Relaxed structures from a DFT study of these cases:
- Zn in place of one Ru atom in the top plane of the stepped Ru(10-15) surface
- Zn in place of one Ru atom 0.8 Å below the stepped Ru(10-15) surface
- Zn in place of one Ru atom 2.3 Å below the stepped Ru(10-15) surface
- Zn in place of one Ru atom 3.9 Å below the stepped Ru(10-15) surface

They can include metastable forms, forms that only their symmetry keeps from distorting, and reference structures, such as a clean host or a free molecule. Many lattices were held, and may come from another functional. Learned potentials proposed many of the starting structures, and made any amorphous part.

A slab (77 Ru and 1 Zn atoms), relaxed in rev-vdW-DF2 with the first 21 atoms held:
78
Lattice="12.5576 0 0 -0.8766 8.0795 0 0 0 23.3" pbc="T T F"
Ru 1.042 0.113 5.5
Ru 0.75 2.806 5.5
Ru 0.458 5.499 5.5
Ru 6.737 2.093 5.634
Ru 6.444 4.787 5.634
Ru 6.152 7.48 5.634
Ru 11.262 1.222 6.303
Ru 10.97 3.915 6.303
Ru 10.678 6.608 6.303
Ru 4.691 0.509 6.437
Ru 4.399 3.202 6.437
Ru 4.107 5.895 6.437
Ru 8.925 2.331 7.106
Ru 8.632 5.024 7.106
Ru 8.34 7.717 7.106
Ru 2.354 1.618 7.24
Ru 2.061 4.311 7.24
Ru 1.769 7.004 7.24
Ru 6.879 0.746 7.909
Ru 6.587 3.439 7.909
Ru 6.295 6.133 7.909
Ru 0.292 0.031 7.946
Ru 0.002 2.724 7.945
Ru -0.291 5.416 7.944
Ru 4.543 1.853 8.671
Ru 4.239 4.547 8.663
Ru 3.957 7.244 8.671
Ru 10.531 1.145 8.794
Ru 10.24 3.837 8.793
Ru 9.947 6.53 8.793
Ru 2.494 0.27 9.492
Ru 2.207 2.965 9.496
Ru 1.913 5.656 9.496
Ru 8.196 2.256 9.613
Ru 7.902 4.945 9.618
Ru 7.613 7.637 9.614
Ru 0.142 1.377 10.252
Ru -0.137 4.072 10.253
Ru -0.438 6.763 10.251
Ru 6.149 0.666 10.44
Ru 5.856 3.361 10.427
Ru 5.564 6.052 10.426
Ru 10.374 2.486 11.097
Ru 10.085 5.182 11.09
Ru 9.79 7.878 11.094
Ru 3.796 1.764 11.231
Ru 3.511 4.467 11.246
Ru 3.209 7.168 11.23
Ru 8.345 0.907 11.899
Ru 8.051 3.601 11.905
Ru 7.759 6.291 11.904
Ru 1.756 0.19 12.027
Ru 1.455 2.882 12.017
Ru 1.164 5.577 12.017
Ru 6.009 2.026 12.693
Ru 5.694 4.705 12.67
Ru 5.427 7.389 12.694
Ru 11.986 1.303 12.813
Ru 11.701 3.999 12.809
Ru 11.399 6.69 12.813
Ru 3.92 0.426 13.543
Ru 3.625 3.122 13.503
Ru 3.336 5.806 13.501
Ru 9.336 5.104 13.644
Ru 9.603 2.417 13.668
Ru 9.023 7.781 13.664
Ru 1.556 1.53 14.241
Ru 1.284 4.225 14.228
Ru 0.967 6.919 14.242
Ru 7.571 0.822 14.361
Ru 7.334 3.5 14.358
Ru 7.038 6.237 14.358
Ru 11.863 2.66 14.956
Ru 11.577 5.338 14.961
Ru 11.28 8.042 14.958
Ru 5.33 1.892 15.109
Ru 4.733 7.379 15.107
Zn 5.009 4.633 15.269

A slab (77 Ru and 1 Zn atoms), relaxed in rev-vdW-DF2 with the first 21 atoms held:
78
Lattice="12.5576 0 0 -0.8766 8.0795 0 0 0 23.3" pbc="T T F"
Ru 1.042 0.113 5.5
Ru 0.75 2.806 5.5
Ru 0.458 5.499 5.5
Ru 6.737 2.093 5.634
Ru 6.444 4.787 5.634
Ru 6.152 7.48 5.634
Ru 11.262 1.222 6.303
Ru 10.97 3.915 6.303
Ru 10.678 6.608 6.303
Ru 4.691 0.509 6.437
Ru 4.399 3.202 6.437
Ru 4.107 5.895 6.437
Ru 8.925 2.331 7.106
Ru 8.632 5.024 7.106
Ru 8.34 7.717 7.106
Ru 2.354 1.618 7.24
Ru 2.061 4.311 7.24
Ru 1.769 7.004 7.24
Ru 6.879 0.746 7.909
Ru 6.587 3.439 7.909
Ru 6.295 6.133 7.909
Ru 0.292 0.03 7.95
Ru 0.001 2.724 7.951
Ru -0.29 5.416 7.951
Ru 4.534 1.854 8.656
Ru 4.242 4.549 8.659
Ru 3.95 7.238 8.659
Ru 10.53 1.143 8.792
Ru 10.238 3.837 8.792
Ru 9.945 6.529 8.796
Ru 2.495 0.271 9.49
Ru 2.202 2.962 9.492
Ru 1.918 5.657 9.501
Ru 8.191 2.252 9.618
Ru 7.898 4.946 9.608
Ru 7.607 7.637 9.607
Ru 0.145 1.377 10.26
Ru -0.149 4.07 10.261
Ru -0.435 6.764 10.254
Ru 6.135 0.669 10.418
Ru 5.845 3.356 10.416
Ru 5.558 6.052 10.431
Ru 10.371 2.49 11.089
Ru 10.081 5.183 11.09
Ru 9.788 7.872 11.09
Ru 3.797 1.773 11.235
Ru 3.506 4.465 11.23
Ru 3.213 7.162 11.231
Ru 8.337 0.9 11.896
Ru 8.045 3.602 11.896
Ru 7.724 6.288 11.89
Ru 1.757 0.189 12.012
Ru 1.468 2.884 12.015
Ru 1.17 5.576 12.013
Ru 6.001 2.014 12.696
Ru 5.726 4.722 12.669
Ru 5.436 7.388 12.671
Ru 11.973 1.291 12.826
Ru 11.681 4.006 12.83
Ru 11.405 6.689 12.827
Ru 3.347 5.81 13.512
Ru 3.921 0.43 13.551
Ru 3.632 3.115 13.551
Ru 9.374 5.086 13.612
Ru 9.078 7.817 13.613
Ru 9.628 2.408 13.652
Ru 1.57 1.536 14.217
Ru 1.277 4.225 14.225
Ru 1.003 6.913 14.226
Ru 7.559 0.86 14.355
Ru 7.277 3.474 14.354
Zn 7.174 6.227 14.64
Ru 11.88 2.653 14.974
Ru 11.612 5.354 14.982
Ru 11.326 8.043 14.979
Ru 5.313 1.935 15.121
Ru 5.053 4.645 15.072
Ru 4.762 7.319 15.073

A slab (77 Ru and 1 Zn atoms), relaxed in rev-vdW-DF2 with the first 21 atoms held:
78
Lattice="12.5576 0 0 -0.8766 8.0795 0 0 0 23.3" pbc="T T F"
Ru 1.042 0.113 5.5
Ru 0.75 2.806 5.5
Ru 0.458 5.499 5.5
Ru 6.737 2.093 5.634
Ru 6.444 4.787 5.634
Ru 6.152 7.48 5.634
Ru 11.262 1.222 6.303
Ru 10.97 3.915 6.303
Ru 10.678 6.608 6.303
Ru 4.691 0.509 6.437
Ru 4.399 3.202 6.437
Ru 4.107 5.895 6.437
Ru 8.925 2.331 7.106
Ru 8.632 5.024 7.106
Ru 8.34 7.717 7.106
Ru 2.354 1.618 7.24
Ru 2.061 4.311 7.24
Ru 1.769 7.004 7.24
Ru 6.879 0.746 7.909
Ru 6.587 3.439 7.909
Ru 6.295 6.133 7.909
Ru 0.292 0.028 7.944
Ru 0 2.726 7.944
Ru -0.291 5.417 7.953
Ru 4.537 1.854 8.661
Ru 4.244 4.549 8.663
Ru 3.953 7.239 8.666
Ru 10.537 1.143 8.813
Ru 10.238 3.839 8.786
Ru 9.948 6.528 8.787
Ru 2.497 0.271 9.494
Ru 2.204 2.963 9.494
Ru 1.916 5.657 9.494
Ru 8.187 2.253 9.615
Ru 7.894 4.943 9.608
Ru 7.604 7.638 9.614
Ru 0.154 1.378 10.209
Ru -0.142 4.064 10.248
Ru -0.436 6.769 10.248
Ru 6.152 0.666 10.435
Ru 5.851 3.36 10.428
Ru 5.557 6.05 10.429
Ru 10.353 2.497 11.057
Ru 10.074 5.181 11.079
Ru 9.772 7.862 11.058
Ru 3.794 1.771 11.245
Ru 3.499 4.454 11.238
Ru 3.202 7.171 11.239
Ru 8.362 0.908 11.908
Ru 8.056 3.589 11.908
Ru 7.758 6.3 11.907
Ru 1.764 0.176 12.023
Ru 1.47 2.898 12.025
Ru 1.165 5.575 12.019
Zn 11.947 1.298 12.742
Ru 6.012 2.015 12.695
Ru 5.717 4.707 12.7
Ru 5.424 7.398 12.694
Ru 11.692 4.044 12.806
Ru 11.409 6.64 12.806
Ru 3.343 5.81 13.54
Ru 3.913 0.428 13.557
Ru 3.628 3.114 13.555
Ru 9.364 5.104 13.625
Ru 9.621 2.431 13.717
Ru 9.045 7.769 13.715
Ru 1.537 1.53 14.225
Ru 1.281 4.237 14.227
Ru 0.99 6.906 14.226
Ru 7.568 0.819 14.365
Ru 7.284 3.5 14.365
Ru 6.99 6.222 14.362
Ru 11.806 2.665 14.94
Ru 11.231 8.015 14.938
Ru 11.607 5.348 15.002
Ru 5.327 1.938 15.114
Ru 5.04 4.633 15.116
Ru 4.745 7.324 15.112

A slab (77 Ru and 1 Zn atoms), relaxed in rev-vdW-DF2 with the first 21 atoms held:
78
Lattice="12.5576 0 0 -0.8766 8.0795 0 0 0 23.3" pbc="T T F"
Ru 1.042 0.113 5.5
Ru 0.75 2.806 5.5
Ru 0.458 5.499 5.5
Ru 6.737 2.093 5.634
Ru 6.444 4.787 5.634
Ru 6.152 7.48 5.634
Ru 11.262 1.222 6.303
Ru 10.97 3.915 6.303
Ru 10.678 6.608 6.303
Ru 4.691 0.509 6.437
Ru 4.399 3.202 6.437
Ru 4.107 5.895 6.437
Ru 8.925 2.331 7.106
Ru 8.632 5.024 7.106
Ru 8.34 7.717 7.106
Ru 2.354 1.618 7.24
Ru 2.061 4.311 7.24
Ru 1.769 7.004 7.24
Ru 6.879 0.746 7.909
Ru 6.587 3.439 7.909
Ru 6.295 6.133 7.909
Ru -0.005 2.728 7.947
Ru -0.295 5.414 7.946
Ru 0.295 0.03 7.953
Ru 4.227 4.547 8.634
Ru 4.536 1.858 8.659
Ru 3.952 7.238 8.661
Ru 10.526 1.144 8.794
Ru 10.239 3.835 8.798
Ru 9.945 6.53 8.794
Ru 2.495 0.272 9.49
Ru 2.195 2.966 9.469
Ru 1.901 5.652 9.471
Ru 8.182 2.262 9.622
Ru 7.897 4.945 9.615
Ru 7.602 7.626 9.623
Ru -0.439 6.766 10.248
Ru 0.141 1.374 10.25
Ru -0.139 4.073 10.251
Ru 6.139 0.666 10.435
Ru 5.873 3.348 10.427
Ru 5.577 6.069 10.426
Ru 10.37 2.487 11.088
Ru 10.079 5.182 11.09
Ru 9.788 7.877 11.093
Ru 3.807 1.734 11.237
Ru 3.212 7.205 11.238
Zn 3.517 4.47 11.253
Ru 8.343 0.905 11.91
Ru 8.057 3.603 11.906
Ru 7.764 6.289 11.904
Ru 1.757 0.191 12.016
Ru 1.445 2.878 12.018
Ru 1.151 5.578 12.019
Ru 6.011 2.021 12.704
Ru 5.72 4.708 12.726
Ru 5.43 7.396 12.704
Ru 12 1.317 12.811
Ru 11.69 3.997 12.824
Ru 11.416 6.681 12.814
Ru 3.929 0.427 13.539
Ru 9.638 2.405 13.645
Ru 3.648 3.113 13.595
Ru 9.345 5.106 13.645
Ru 3.355 5.823 13.593
Ru 9.055 7.798 13.652
Ru 1.572 1.546 14.231
Ru 1.277 4.226 14.228
Ru 0.991 6.905 14.232
Ru 7.565 0.822 14.368
Ru 7.289 3.513 14.369
Ru 6.996 6.21 14.368
Ru 11.889 2.657 14.974
Ru 11.598 5.352 14.974
Ru 11.285 8.042 14.957
Ru 5.329 1.943 15.124
Ru 5.045 4.634 15.121
Ru 4.744 7.322 15.124
